Relaxed structures: Pm-3m Rb3AuO(110) on P63mc GaN(11-20)

2 cells of Rb3AuO(110) on 3 of GaN(11-20), with [001] along [1-100]; the film is strained by +0.9% and +0.6% in the plane and −0.5% along its normal. The learned potential PET-MAD placed the film on the substrate, for up to three pairs of terminations. DFT then relaxed up to 6 Å on each side of the interface, with the rest of the substrate held and the rest of the film rigid, and the same atoms of each slab alone.

The interface (12 Au, 72 Ga, 72 N, 12 O and 36 Rb atoms), relaxed in r2SCAN+rVV10:
204
Lattice="0 5.512 0 -15.5482 0 0 0 0 56" pbc="T T F"
N -12.298 0.934 7.093
N -7.115 0.934 7.093
N -1.933 0.934 7.093
N -14.89 4.575 7.094
N -9.708 4.575 7.094
N -4.525 4.575 7.094
Ga -10.491 0.725 7.321
Ga -5.309 0.725 7.321
Ga -0.126 0.725 7.321
Ga -13.083 4.783 7.319
Ga -7.901 4.783 7.319
Ga -2.718 4.783 7.319
Ga -12.957 1.857 8.642
Ga -7.774 1.857 8.642
Ga -2.591 1.857 8.642
Ga -10.367 3.653 8.641
Ga -5.184 3.653 8.641
Ga -0.002 3.653 8.641
N -14.906 1.835 8.68
N -9.723 1.835 8.68
N -4.54 1.835 8.68
N -12.315 3.675 8.68
N -7.133 3.675 8.68
N -1.95 3.675 8.68
N -12.325 0.927 10.27
Ga -10.371 0.911 10.297
N -7.143 0.927 10.27
Ga -5.188 0.911 10.297
N -1.96 0.927 10.27
Ga -0.005 0.911 10.297
N -14.917 4.583 10.269
Ga -12.962 4.6 10.297
N -9.734 4.583 10.269
Ga -7.779 4.6 10.297
N -4.551 4.583 10.269
Ga -2.597 4.6 10.297
N -14.909 1.837 11.864
Ga -12.957 1.837 11.864
N -9.727 1.837 11.864
Ga -7.774 1.837 11.864
N -4.544 1.837 11.864
Ga -2.592 1.837 11.864
N -12.318 3.675 11.864
Ga -10.366 3.675 11.864
N -7.135 3.675 11.864
Ga -5.183 3.675 11.864
N -1.953 3.675 11.864
Ga 0 3.675 11.864
N -12.318 0.919 13.455
Ga -10.366 0.919 13.455
N -7.135 0.919 13.455
Ga -5.183 0.919 13.455
N -1.953 0.919 13.455
Ga 0 0.919 13.455
N -14.909 4.593 13.455
Ga -12.957 4.593 13.455
N -9.727 4.593 13.455
Ga -7.774 4.593 13.455
N -4.544 4.593 13.455
Ga -2.592 4.593 13.455
N -14.909 1.837 15.047
Ga -12.957 1.837 15.047
N -9.727 1.837 15.047
Ga -7.774 1.837 15.047
N -4.544 1.837 15.047
Ga -2.592 1.837 15.047
N -12.318 3.675 15.047
Ga -10.366 3.675 15.047
N -7.135 3.675 15.047
Ga -5.183 3.675 15.047
N -1.953 3.675 15.047
Ga 0 3.675 15.047
N -12.318 0.919 16.638
Ga -10.366 0.919 16.638
N -7.135 0.919 16.638
Ga -5.183 0.919 16.638
N -1.953 0.919 16.638
Ga 0 0.919 16.638
N -14.909 4.593 16.638
Ga -12.957 4.593 16.638
N -9.727 4.593 16.638
Ga -7.774 4.593 16.638
N -4.544 4.593 16.638
Ga -2.592 4.593 16.638
N -14.909 1.837 18.229
Ga -12.957 1.837 18.229
N -9.727 1.837 18.229
Ga -7.774 1.837 18.229
N -4.544 1.837 18.229
Ga -2.592 1.837 18.229
N -12.318 3.675 18.229
Ga -10.366 3.675 18.229
N -7.135 3.675 18.229
Ga -5.183 3.675 18.229
N -1.953 3.675 18.229
Ga 0 3.675 18.229
Ga -15.546 0.927 19.822
N -12.318 0.923 19.823
Ga -10.367 0.918 19.817
N -7.135 0.909 19.815
Ga -5.184 0.913 19.818
N -1.95 0.917 19.813
N -14.909 4.604 19.815
Ga -12.958 4.598 19.818
N -9.723 4.595 19.812
Ga -7.772 4.585 19.823
N -4.543 4.589 19.823
Ga -2.592 4.594 19.817
N -14.916 1.85 21.411
N -9.734 1.826 21.411
Ga -7.779 1.825 21.392
N -4.551 1.816 21.414
Ga -2.599 1.846 21.375
Ga -12.964 1.856 21.396
N -12.324 3.696 21.414
Ga -10.372 3.667 21.375
N -7.141 3.662 21.411
Ga -5.19 3.656 21.396
N -1.959 3.686 21.412
Ga -0.004 3.688 21.391
Ga -15.543 0.944 23.049
N -12.323 0.943 23.024
Ga -10.375 0.895 23.027
N -7.129 0.878 23.001
Ga -5.181 0.882 23.042
N -1.942 0.921 22.987
N -14.904 4.635 23.001
Ga -12.956 4.631 23.042
N -9.716 4.591 22.987
Ga -7.769 4.569 23.049
N -4.549 4.57 23.024
Ga -2.601 4.618 23.027
Ga -2.701 2.039 24.332
Ga -10.475 3.473 24.332
Ga -7.894 1.935 24.396
Ga -13.094 2.048 24.422
Ga -5.32 3.464 24.422
Ga -0.12 3.577 24.396
N -9.725 1.799 24.604
N -4.506 1.797 24.596
N -14.917 1.887 24.606
N -7.143 3.625 24.606
N -12.28 3.716 24.595
N -1.951 3.713 24.604
Rb -11.177 0.296 26.83
Rb -3.405 5.219 26.831
Rb -0.724 2.634 27.803
Rb -8.488 2.881 27.8
O -9.055 0.056 28.206
O -1.283 5.457 28.208
Au -4.823 2.668 28.513
Au -12.604 2.843 28.509
Rb -6.798 0.026 29.772
Rb -14.571 5.49 29.768
Rb -10.672 0.001 30.331
Rb -2.895 5.498 30.335
Rb -12.891 2.754 32.009
Au -9.004 2.754 32.009
Rb -5.117 2.754 32.009
Au -1.23 2.754 32.009
O -12.891 5.51 32.009
O -5.117 5.51 32.009
Rb -14.835 5.51 33.931
Rb -10.948 5.51 33.931
Rb -7.061 5.51 33.931
Rb -3.174 5.51 33.931
Au -12.891 2.754 35.853
Rb -9.004 2.754 35.853
Au -5.117 2.754 35.853
Rb -1.23 2.754 35.853
O -9.004 5.51 35.853
O -1.23 5.51 35.853
Rb -14.835 5.51 37.775
Rb -10.948 5.51 37.775
Rb -7.061 5.51 37.775
Rb -3.174 5.51 37.775
Rb -12.891 2.754 39.698
Au -9.004 2.754 39.698
Rb -5.117 2.754 39.698
Au -1.23 2.754 39.698
O -12.891 5.51 39.698
O -5.117 5.51 39.698
Rb -14.835 5.51 41.62
Rb -10.948 5.51 41.62
Rb -7.061 5.51 41.62
Rb -3.174 5.51 41.62
Au -12.891 2.754 43.542
Rb -9.004 2.754 43.542
Au -5.117 2.754 43.542
Rb -1.23 2.754 43.542
O -9.004 5.51 43.542
O -1.23 5.51 43.542
Rb -14.579 5.51 45.192
Rb -6.805 5.51 45.192
Rb -10.717 0.002 45.707
Rb -2.943 0.002 45.707
Au -8.685 2.764 47.117
Au -0.911 2.764 47.117
Rb -12.453 2.757 47.407
Rb -4.679 2.757 47.407
O -13.001 5.509 47.382
O -5.227 5.509 47.382
Rb -15.03 0 48.853
Rb -7.256 0 48.853

The strained slab of Pm-3m Rb3AuO(110) alone (12 Au, 12 O and 36 Rb atoms), relaxed in r2SCAN+rVV10:
60
Lattice="0 5.512 0 -15.5482 0 0 0 0 35.84" pbc="T T F"
Rb -11.171 5.508 6.905
Rb -3.401 5.509 6.907
Rb -8.569 2.752 8.286
Rb -0.794 2.751 8.279
O -9.108 5.508 8.324
O -1.335 5.507 8.322
Au -12.55 2.753 8.602
Au -4.777 2.754 8.603
Rb -14.577 5.507 9.969
Rb -6.8 5.508 9.967
Rb -10.651 5.507 10.531
Rb -2.876 5.507 10.531
Rb -12.886 2.753 12.154
Au -8.999 2.753 12.154
Rb -5.112 2.753 12.154
Au -1.225 2.753 12.154
O -12.886 5.509 12.154
O -5.112 5.509 12.154
Rb -14.829 5.509 14.076
Rb -10.942 5.509 14.076
Rb -7.055 5.509 14.076
Rb -3.168 5.509 14.076
Au -12.886 2.753 15.998
Rb -8.999 2.753 15.998
Au -5.112 2.753 15.998
Rb -1.225 2.753 15.998
O -8.999 5.509 15.998
O -1.225 5.509 15.998
Rb -14.829 5.509 17.921
Rb -10.942 5.509 17.921
Rb -7.055 5.509 17.921
Rb -3.168 5.509 17.921
Rb -12.886 2.753 19.843
Au -8.999 2.753 19.843
Rb -5.112 2.753 19.843
Au -1.225 2.753 19.843
O -12.886 5.509 19.843
O -5.112 5.509 19.843
Rb -14.829 5.509 21.765
Rb -10.942 5.509 21.765
Rb -7.055 5.509 21.765
Rb -3.168 5.509 21.765
Au -12.886 2.753 23.687
Rb -8.999 2.753 23.687
Au -5.112 2.753 23.687
Rb -1.225 2.753 23.687
O -8.999 5.509 23.687
O -1.225 5.509 23.687
Rb -14.573 5.509 25.337
Rb -6.799 5.509 25.337
Rb -10.711 0.001 25.853
Rb -2.937 0.001 25.853
Au -8.68 2.764 27.262
Au -0.905 2.764 27.262
O -12.995 5.508 27.527
O -5.221 5.508 27.527
Rb -12.447 2.756 27.553
Rb -4.673 2.756 27.553
Rb -15.025 5.511 28.998
Rb -7.251 5.511 28.998
